Relaxed structures: Im-3m Fe(111) on P63mc CdBr2(0001) [4H polytype]

1 cell of Fe(111) on 1 of CdBr2(0001), with [01-1] along [11-20]; the film is strained by −1.2% and −1.2% in the plane and +1.3% along its normal. The learned potential PET-MAD placed the film on the substrate, for up to three pairs of terminations. DFT then relaxed up to 6 Å on each side of the interface, with the rest of the substrate held and the rest of the film rigid, and the same atoms of each slab alone.

The interface (Br8Cd4Fe14), relaxed in r2SCAN+rVV10:
26
Lattice="3.99 0 0 -1.995 3.4554 0 0 0 50.4" pbc="T T F"
Br 0 2.3 7.542
Cd 1.996 1.148 9.103
Br 1.995 3.451 10.664
Br 1.995 1.152 13.806
Cd 0 2.304 15.377
Br 0 0 16.948
Br 0 2.304 20.113
Cd 1.995 1.152 21.683
Br 0 0 23.254
Br 2.033 1.168 26.352
Cd 0.04 2.321 27.892
Br 0.043 0.016 29.552
Fe 0.064 0.007 32.103
Fe 2.06 1.158 32.898
Fe 0.065 2.31 33.569
Fe 0.066 0.006 34.498
Fe 2.061 1.158 35.33
Fe 0.067 2.309 36.157
Fe 0.067 0.006 36.999
Fe 2.063 1.157 37.809
Fe 0.068 2.309 38.643
Fe 0.068 0.005 39.478
Fe 2.063 1.157 40.313
Fe 0.068 2.309 41.148
Fe 0.068 0.005 41.983
Fe 2.063 1.157 42.818

The strained slab of Im-3m Fe(111) alone (Fe14), relaxed in r2SCAN+rVV10:
14
Lattice="3.99 0 0 -1.995 3.4554 0 0 0 24" pbc="T T F"
Fe 0.063 0.009 6.709
Fe 2.061 1.159 7.512
Fe 0.066 2.311 8.167
Fe 0.067 0.007 9.111
Fe 2.062 1.159 9.943
Fe 0.068 2.31 10.762
Fe 0.068 0.007 11.611
Fe 2.063 1.158 12.417
Fe 0.068 2.31 13.252
Fe 0.068 0.006 14.087
Fe 2.063 1.158 14.922
Fe 0.068 2.31 15.757
Fe 0.068 0.006 16.592
Fe 2.063 1.158 17.426
